Relaxed structures: amorphous Si37Ge11Se39Te13

A learned potential made each cell by melting and quenching, and DFT then relaxed it at 0 K.

A cell of the glass, with its volume free (11 Ge, 39 Se, 37 Si and 13 Te atoms), relaxed in r2SCAN+rVV10:
100
Lattice="14.0803 0 0 0 14.0803 0 0 0 14.0803" pbc="T T T"
Te 0.036 13.077 0.238
Te 7.614 0.117 0.267
Se 9.051 8.584 0.357
Ge 2.94 5.941 0.522
Se 3.074 11.28 0.577
Si 8.151 4.133 0.653
Se 4.011 2.245 0.87
Si 0.674 6.513 0.993
Se 13.758 4.436 1.311
Te 4.477 7.722 1.624
Se 10.009 4.651 1.863
Si 3.252 4.062 2.026
Si 6.666 10.785 2.073
Si 10.401 11.699 2.121
Se 7.106 2.809 2.237
Si 9.531 9.513 2.384
Si 7.089 13.054 2.449
Si 4.362 10.998 2.473
Se 0.573 8.065 2.694
Si 1.141 3.531 2.88
Se 10.463 1.087 3.103
Se 0.693 1.35 3.171
Te 11.163 7.844 3.249
Te 4.636 13.496 3.238
Si 9.143 3.057 3.255
Te 12.606 11.693 3.391
Si 9.181 13.242 3.446
Si 2.745 7.807 3.454
Se 7.646 9.478 3.689
Se 4.588 4.519 3.853
Si 3.383 9.904 4.324
Si 2.906 5.815 4.768
Se 0.904 4.71 4.854
Te 1.568 11.417 5.065
Ge 12.22 1.367 5.184
Ge 2.419 1.525 5.156
Se 8.33 5.786 5.304
Si 9.411 3.74 5.461
Se 11.681 3.786 5.483
Si 11.495 10.969 5.596
Si 11.189 8.544 5.673
Se 5.026 9.649 5.831
Ge 3.36 13.203 5.8
Te 9.29 12.408 5.881
Se 13.157 7.415 6.073
Ge 5.568 11.991 6.589
Si 9.504 7.163 6.74
Se 0.658 1.621 6.942
Ge 10.518 0.55 7.098
Te 3.469 6.525 7.123
Te 8.43 2.168 7.173
Se 12.741 12.008 7.25
Te 4.627 2.087 7.442
Se 8.001 8.3 8.067
Se 10.465 5.763 8.272
Si 13.544 7.77 8.309
Si 2.245 2.374 8.357
Se 1.156 9.271 8.421
Ge 2.312 4.814 8.77
Se 5.066 11.041 8.867
Si 13.406 10.572 8.954
Se 11.852 8.912 9.318
Te 13.863 5.424 9.357
Si 8.697 6.613 9.445
Si 10.466 13.615 9.395
Se 9.488 11.511 9.455
Se 1.799 12.796 9.503
Ge 4.834 0.77 9.726
Se 7.053 5.101 9.912
Se 12.949 1.818 10.044
Si 2.457 0.817 10.132
Si 5.8 12.679 10.196
Se 8.871 0.75 10.568
Se 3.584 5.804 10.579
Si 13.978 12.101 10.639
Si 8.068 12.686 10.831
Si 12.36 13.816 10.782
Se 2.713 9.544 11.455
Te 5.692 2.31 11.609
Se 9.396 7.089 11.558
Ge 11.937 3.346 11.749
Si 7.959 5.346 11.991
Se 1.835 1.3 12.249
Ge 0.092 4.845 12.226
Se 4.757 12.745 12.266
Si 2.614 4.925 12.44
Se 5.968 9.149 12.624
Se 8.947 3.422 12.711
Si 4.214 10.604 12.697
Si 3.511 2.775 12.767
Si 13.95 11.062 12.802
Se 11.721 10.354 12.888
Si 8.413 12.124 13.103
Si 12.03 13.928 13.14
Se 13.565 7.078 13.167
Ge 1.422 9.246 13.606
Se 11.805 1.977 13.822
Si 10.635 12.157 13.848
Se 6.7 5.702 13.892
Si 7.47 10.18 14.014

A cell of the glass, with its volume free (11 Ge, 39 Se, 37 Si and 13 Te atoms), relaxed in r2SCAN+rVV10:
100
Lattice="14.1203 0 0 0 14.1203 0 0 0 14.1203" pbc="T T T"
Si 4.093 0.435 0.031
Se 9.757 6.175 0.194
Si 8.332 0.288 0.463
Ge 6.263 1.512 0.713
Se 14.082 0.258 1.07
Te 0.608 6.571 1.169
Se 7.021 8.074 1.19
Te 10.201 1.675 1.316
Ge 3.405 9.052 1.31
Si 2.166 11.126 1.371
Ge 5.899 11.843 1.413
Si 3.738 12.922 1.745
Se 2.537 3.223 1.933
Si 3.984 5.019 1.859
Te 8.369 12.348 1.864
Si 5.558 9.599 2.052
Si 2.768 7.019 2.33
Te 11.947 8.702 2.456
Se 7.836 5.047 2.959
Se 5.948 1.934 3.094
Te 0.322 11.328 3.073
Si 5.739 4.32 3.225
Ge 13.814 7.234 3.526
Ge 8.252 2.809 4.04
Se 3.502 13.572 3.956
Se 11.065 12.049 4.23
Te 13.293 4.786 4.378
Ge 1.979 7.743 4.491
Si 10.936 9.775 4.477
Te 8.65 8.745 4.615
Se 13.831 1.05 4.69
Te 5.254 9.521 4.77
Si 1.924 12.098 4.85
Se 7.409 13.102 5.233
Se 2.893 3.903 5.289
Si 5.201 4.307 5.448
Si 2.753 9.885 5.471
Si 9.611 12.825 5.833
Si 2.816 6.043 6.042
Se 10.076 0.942 6.056
Si 0.802 13.769 6.232
Se 6.782 2.975 6.275
Si 6.381 11.386 6.282
Si 12.324 1.007 6.386
Se 5.065 6.386 6.412
Se 11.918 8.943 6.378
Si 9.893 7.882 6.641
Si 12.439 5.094 6.691
Se 10.171 5.602 6.825
Se 4.564 12.426 7.213
Se 13.028 13.289 7.512
Se 2.22 0.734 7.566
Si 2.417 9.209 7.749
Se 12.461 2.923 7.779
Ge 1.096 3.029 7.775
Se 9.85 11.751 7.809
Ge 1.72 6.817 8.034
Si 7.89 10.578 7.953
Se 13.432 6.454 8.254
Se 8.493 8.403 8.403
Se 0.913 10.755 8.456
Se 4.156 3.604 8.711
Se 4.355 9.154 9.003
Se 6.62 0.902 9.057
Se 7.925 4.5 9.124
Si 4.794 11.383 9.246
Si 6.202 3.096 9.666
Se 6.971 11.307 9.947
Ge 13.77 9.326 10.016
Se 0.822 3.218 10.247
Se 2.422 6.551 10.299
Si 2.789 4.299 10.423
Se 12.259 11.141 10.515
Se 10.447 6.381 10.629
Se 3.379 12.53 10.632
Si 8.386 5.46 11.167
Si 6.42 0.521 11.319
Se 6.824 7.217 11.415
Te 13.871 0.29 11.502
Si 5.889 2.721 11.905
Te 8.723 14.011 12.107
Si 4.852 13.207 12.301
Si 3.862 3.75 12.419
Se 9.349 9.532 12.546
Si 11.488 10.29 12.496
Si 10.472 7.509 12.598
Ge 10.769 2.439 12.851
Se 12.601 8.319 12.918
Te 3.67 8.422 12.939
Si 9.047 4.283 13.104
Te 1.178 11.056 13.204
Se 5.854 11.358 13.188
Si 0.231 1.827 13.467
Si 5.797 7.197 13.457
Si 13.602 12.927 13.503
Te 12.948 3.87 13.708
Ge 2.568 2.3 13.812
Si 6.91 3.601 13.806
Si 5.072 5.067 13.931
Se 11.573 11.979 14.04

A cell of the glass, with its volume free (11 Ge, 39 Se, 37 Si and 13 Te atoms), relaxed in r2SCAN+rVV10:
100
Lattice="14.3615 0 0 0 14.3615 0 0 0 14.3615" pbc="T T T"
Si 6.72 3.505 0.11
Si 10.576 10.584 0.115
Se 11.461 12.692 0.093
Te 0.562 6.195 0.229
Te 5.932 1.064 0.326
Ge 9.79 1.496 0.526
Si 8.888 3.668 0.979
Se 0.436 13.649 1.047
Si 12.122 2.027 1.087
Se 1.977 2.708 1.22
Te 5.268 5.153 1.308
Si 0.658 8.556 1.255
Ge 11.699 6.034 1.683
Si 7.984 12.101 1.939
Ge 12.633 8.39 2.01
Si 9.537 10.351 2.17
Si 9.141 14.191 2.197
Si 13.217 0.338 2.318
Se 4.259 12.519 2.261
Te 8.155 8.263 2.44
Ge 11.33 13.223 2.507
Ge 11.767 3.804 2.716
Ge 1.834 5.213 3.029
Ge 2.603 1.257 3.137
Ge 9.253 4.294 3.25
Si 9.92 6.612 3.191
Si 2.057 8.965 3.183
Si 6.162 11.98 3.448
Te 11.561 10.9 3.62
Si 3.412 10.901 3.689
Te 3.562 7.127 3.937
Se 6.259 1.606 4.14
Se 0.186 0.669 4.234
Si 8.281 0.566 4.267
Ge 6.762 4.046 4.332
Se 5.43 10.011 4.381
Se 14.301 5.941 4.525
Se 3.211 3.412 4.55
Si 12.963 4.133 4.731
Se 0.348 9.185 4.764
Se 2.358 12.251 5.24
Si 7.268 13.063 5.209
Te 10.579 7.344 5.514
Si 9.274 3.592 5.621
Se 9.876 1.375 5.714
Si 14.117 2.403 5.75
Se 8.703 11.306 5.814
Ge 11.211 4.91 6.176
Si 1.188 10.609 6.317
Si 1.881 3.235 6.384
Se 7.423 4.199 6.711
Te 13.336 11.335 7.31
Te 6.151 13.457 7.442
Se 1.734 5.188 7.607
Te 13.221 1.149 7.724
Si 7.558 11.44 7.75
Se 2.833 1.737 7.781
Se 2.533 9.604 7.898
Se 13.567 7.498 8.318
Se 11.335 4.473 8.521
Se 6.721 9.474 8.55
Se 2.435 13.165 8.87
Si 0.89 1.858 9.038
Se 10.038 7.922 8.952
Se 9.421 11.575 9.343
Si 13.173 5.51 9.422
Si 0.808 4.202 9.495
Si 1.995 11.037 9.606
Si 14 11.297 9.74
Si 8.616 9.406 9.849
Si 12.131 8.097 9.988
Si 1.226 14.34 10.448
Se 13.634 13.245 10.924
Se 5.6 2.39 11.026
Se 12.529 10.092 11.041
Se 6.567 13.299 11.135
Se 2.024 7.752 11.247
Se 10.266 14.34 11.201
Te 9.196 3.653 11.317
Si 8.752 12.663 11.332
Se 12.44 6.352 11.441
Te 3.703 11.019 11.426
Se 1.963 4.042 11.498
Se 6.096 6.078 11.699
Se 8.121 9.041 12.014
Si 6.814 3.981 12.137
Si 6.771 0.902 12.305
Te 2.572 0.407 12.534
Si 9.082 1.435 12.522
Si 2.185 5.995 12.657
Si 2.712 9.247 12.854
Si 8.804 10.997 13.021
Se 13.366 2.303 13.503
Ge 4.444 6.247 13.461
Se 11.829 8.789 14.029
Se 1.016 10.201 14.031
Se 10.222 5.211 14.247
Si 0.908 1.214 14.253
Se 4.344 8.505 14.255
Se 6.984 11.612 14.299

A cell of the glass, with its volume free (11 Ge, 39 Se, 37 Si and 13 Te atoms), relaxed in r2SCAN+rVV10:
100
Lattice="14.2928 0 0 0 14.2928 0 0 0 14.2928" pbc="T T T"
Te 9.824 4.265 0.412
Se 4.893 4.473 0.445
Te 0.572 9.997 0.387
Se 6.452 13.549 0.869
Se 1.567 6.409 1.006
Te 0.196 0.431 1.097
Si 2.743 0.357 1.145
Ge 13.342 2.889 1.193
Ge 1.296 3.974 1.156
Ge 4.198 6.755 1.268
Se 11.988 7.19 1.323
Si 3.2 12.35 1.589
Se 5.74 9.829 1.841
Te 11.651 12.377 1.757
Si 9.199 11.618 1.949
Si 3.555 3.606 2.03
Si 13.484 8.736 2.053
Si 5.421 12.07 2.275
Se 9.271 9.403 2.535
Si 1.623 10.85 2.552
Si 10.706 4.199 2.743
Se 3.889 1.464 2.793
Si 0.848 7.412 3.01
Se 12.141 2.494 3.228
Si 11.878 6.166 3.384
Ge 12.548 10.487 3.369
Se 6.968 3.415 3.7
Se 3.622 4.954 3.946
Te 2.667 8.896 3.875
Se 9.083 0.552 4.006
Se 6.926 7.194 4.003
Se 0.154 11.847 4.019
Si 8.382 12.655 3.96
Si 9.008 4.22 4.327
Te 14.145 5.622 4.434
Si 10.538 9.69 4.432
Se 6.116 12.377 4.423
Si 5.827 5.215 4.528
Si 10.799 7.418 5.131
Si 8.679 6.314 5.242
Te 9.543 11.488 5.882
Si 9.106 1.285 6.215
Se 10.08 3.36 6.172
Ge 12.459 13.974 6.192
Te 14.121 1.819 6.35
Se 13.229 9.614 6.654
Se 5.506 5.291 6.804
Se 3.664 1.125 6.882
Se 6.954 1.582 6.933
Si 11.974 7.794 7.205
Si 7.636 5.902 7.352
Si 1.565 0.697 7.676
Te 7.78 8.504 7.812
Te 10.483 0.258 7.949
Se 1.399 12.727 7.877
Si 13.417 12.986 8.211
Se 13.372 6.27 8.303
Si 12.699 10.817 8.545
Si 10.247 8.548 8.651
Si 7.295 2.419 9.047
Si 4.032 1.344 9.129
Se 10.456 10.765 9.109
Si 8.333 4.596 9.265
Se 10.585 5.035 9.564
Se 4.76 7.755 9.565
Se 5.197 3.214 9.71
Se 2.14 5.604 9.674
Se 1.881 1.671 9.804
Si 0.551 7.116 9.937
Se 1.354 9.214 9.952
Te 5.23 13.667 10.109
Si 6.796 8.458 10.202
Se 12.92 13.801 10.317
Si 10.378 7.195 10.522
Si 13.604 10.121 10.545
Se 8.949 13.358 10.638
Si 7.338 0.671 10.666
Se 7.15 10.592 10.878
Se 7.354 5.068 11.329
Ge 4.181 6.09 11.263
Si 8.231 7.168 11.52
Si 12.171 8.484 11.56
Ge 13.249 4.371 11.734
Ge 14.189 12.227 11.8
Se 13.86 6.933 12.133
Ge 1.092 0.947 12.588
Se 7.667 1.437 12.82
Te 1.389 3.771 12.798
Si 8.994 13.83 12.862
Se 10.998 9.67 13.146
Si 7.047 10.212 13.142
Se 3.838 7.977 13.314
Ge 12.098 11.913 13.274
Se 11.137 0.009 13.386
Se 3.477 0.87 13.388
Ge 11.873 3.052 13.474
Se 3.459 11.653 13.688
Te 7.927 7.902 13.884
Si 4.902 9.901 13.967
Si 8.021 12.129 14.245

A cell of the glass, with its volume free (11 Ge, 39 Se, 37 Si and 13 Te atoms), relaxed in r2SCAN+rVV10:
100
Lattice="14.2131 0 0 0 14.2131 0 0 0 14.2131" pbc="T T T"
Ge 7.713 6.929 0.196
Te 5.742 3.309 0.463
Si 6.757 0.981 0.667
Si 12.336 9.896 0.734
Se 13.477 6.233 0.831
Te 10.134 11.057 1.144
Si 9.015 1.145 1.191
Se 14.096 11.327 1.163
Se 9.745 3.334 1.432
Ge 7.738 4.648 1.366
Si 1.404 9.674 1.777
Se 7.067 8.436 1.932
Si 12.656 7.981 2.124
Se 5.669 13.762 2.094
Ge 3.871 1.435 2.288
Se 3.358 10.666 2.395
Te 14.129 0.495 2.713
Se 2.189 4.047 2.706
Se 9.711 14.168 3.041
Se 10.778 7.317 3.265
Si 2.287 0.004 3.491
Se 4.267 6.78 3.494
Si 0.147 8.742 3.527
Si 0.73 2.666 3.709
Se 7.649 5.115 3.707
Si 6.543 7.104 3.683
Se 13.007 3.889 3.916
Si 2.928 12.06 4.201
Se 11.893 11.859 4.426
Ge 4.004 3.446 4.469
Ge 5.725 0.226 4.59
Si 8.245 14.115 4.894
Si 13.585 10.424 4.966
Se 5.004 12.079 5.124
Ge 1.017 7.146 5.185
Si 11.702 6.956 5.336
Si 13.521 5.491 5.422
Te 7.507 8.686 5.358
Te 2.124 1.576 5.591
Si 3.327 6.705 5.576
Se 8.606 12.075 5.938
Se 10.96 2.274 6.022
Te 1.381 11.419 6.116
Si 12.495 8.919 6.391
Si 10.828 11.832 6.484
Se 3.224 4.741 6.601
Se 10.014 6.028 6.58
Si 8.967 1.312 6.654
Se 3.827 8.536 6.839
Se 7.308 2.897 6.903
Si 6.021 8.175 7.29
Si 11.04 4.121 7.35
Se 13.376 4.492 7.587
Se 10.758 9.809 7.558
Te 0.353 8.143 7.686
Se 6.536 6.006 7.813
Te 12.015 13.4 8.126
Te 5.199 14.173 8.267
Si 6.907 1.759 8.877
Si 8.985 0.65 8.963
Te 6.407 9.976 9.025
Ge 12.897 6.527 9.273
Se 10.048 4.174 9.389
Se 3.585 3.232 9.797
Se 1.646 14.205 9.753
Si 3.679 0.945 10.009
Si 6.106 6.345 10.01
Se 8.382 12.851 9.959
Si 10.384 2.064 10.226
Te 9.755 7.724 10.161
Se 12.658 2.032 10.418
Se 3.916 6.806 10.416
Si 7.335 8.203 10.539
Ge 5.795 2.898 10.703
Ge 11.913 12.524 10.654
Te 13.593 10.538 10.941
Te 0.37 5.81 11.272
Se 6.979 4.817 11.437
Si 12.998 0.161 11.723
Si 9.747 12.644 11.798
Si 1.084 0.318 11.972
Ge 4.804 1.168 12.159
Se 9.4 2.331 12.251
Si 4.272 7.838 12.45
Si 10.259 8.646 12.403
Se 2.994 9.734 12.52
Si 6.593 8.333 12.72
Si 12.499 9.154 12.729
Se 1.384 2.37 12.943
Si 9.188 10.666 13.032
Se 6.613 13.98 12.952
Si 14.044 7.427 13.126
Si 9.987 0.343 13.313
Se 6.883 10.541 13.318
Se 2.244 13.157 13.355
Se 12.212 0.285 13.854
Ge 3.125 1.107 14.045
Se 10.073 7.02 14.009
Si 1.817 8.391 13.992
Se 3.317 6.634 14.162

A cell of the glass, with its volume free (11 Ge, 39 Se, 37 Si and 13 Te atoms), relaxed in r2SCAN+rVV10:
100
Lattice="14.3721 0 0 0 14.3721 0 0 0 14.3721" pbc="T T T"
Se 7.942 8.774 0.275
Si 9.753 7.353 0.543
Se 3.405 11.267 0.464
Si 2.901 3.206 0.959
Te 0.509 4.032 1.124
Si 1.521 10.351 1.333
Ge 5.71 13.809 1.364
Ge 8.099 13.806 1.709
Te 14.196 12.208 1.809
Se 4.933 6.71 1.897
Se 2.754 1.349 2.312
Si 4.197 4.624 2.317
Se 6.092 3.266 2.363
Si 7.683 9.506 2.397
Ge 4.647 11.86 2.381
Si 5.018 1.276 2.683
Se 9.007 11.556 2.696
Si 10.379 7.502 2.798
Se 1.793 9.025 3.115
Te 12.192 9.204 3.24
Se 10.74 5.311 3.334
Si 5.561 9.864 3.3
Se 8.783 0.869 3.475
Si 0.874 4.342 3.634
Ge 3.98 7.975 3.83
Se 8.52 8.113 3.982
Se 14.223 6.297 4.227
Se 3.051 4.685 4.298
Te 3.328 12.98 4.406
Si 5.272 0.257 4.727
Si 8.332 11.809 4.956
Si 7.589 14.055 5.049
Si 12.208 5.603 5.055
Se 0.445 0.79 5.288
Si 0.078 3.029 5.45
Se 7.644 3.949 5.677
Si 11.781 9.342 5.74
Te 6.348 10.42 5.656
Se 0.501 11.415 5.747
Se 12.191 3.402 5.779
Se 11.517 13.352 5.86
Se 4.587 1.882 6.17
Ge 10.327 11.28 6.291
Si 11.49 7.194 6.723
Ge 2.836 11.267 6.705
Si 6.679 2.323 6.905
Si 13.804 9.795 6.859
Se 7.959 0.416 7.153
Se 1.221 3.926 7.244
Te 9.074 6.958 7.266
Se 0.615 7.846 7.369
Si 0.267 0.268 7.535
Ge 9.1 4.316 7.61
Si 12.417 13.891 7.891
Si 2.016 13.14 8.037
Si 13.122 7.059 8.456
Si 0.75 2.249 8.752
Te 9.616 11.27 8.798
Se 3.73 0.012 8.95
Te 11.158 1.575 8.892
Te 3.721 5.723 9.014
Si 13.506 10.537 9.05
Se 6.72 3.003 9.099
Se 5.692 11.434 9.146
Ge 11.941 12.22 9.532
Te 1.457 11.276 9.736
Si 2.818 1.899 9.869
Si 13.165 2.934 9.924
Si 4.588 3.533 9.876
Si 13.099 5.271 10.01
Se 6.967 7.836 10.075
Se 13.024 8.603 10.302
Si 5.946 9.757 10.711
Se 7.72 14.237 10.713
Te 10.625 5.604 10.783
Si 4.916 7.031 10.803
Si 6.23 12.575 11.054
Ge 10.588 8.358 11.316
Se 3.888 8.999 11.326
Ge 10.776 1.061 11.617
Se 0.147 5.579 11.639
Si 11.95 13.216 11.734
Se 4.287 13.234 12.04
Se 2.073 1.865 12.055
Se 12.839 2.408 12.114
Si 5.302 3.621 12.15
Se 7.175 10.894 12.267
Se 7.516 3.097 12.533
Se 14.112 13.468 12.476
Si 7.392 0.832 12.77
Te 4.954 5.914 13.025
Se 11.354 11.505 13.209
Ge 11.724 5.3 13.323
Si 3.898 2.226 13.386
Te 0.522 9.504 13.523
Si 5.239 0.24 13.567
Se 11.598 7.972 13.68
Si 13.594 11.66 13.79
Se 9.207 0.242 14.118
Se 9.276 5.267 14.369
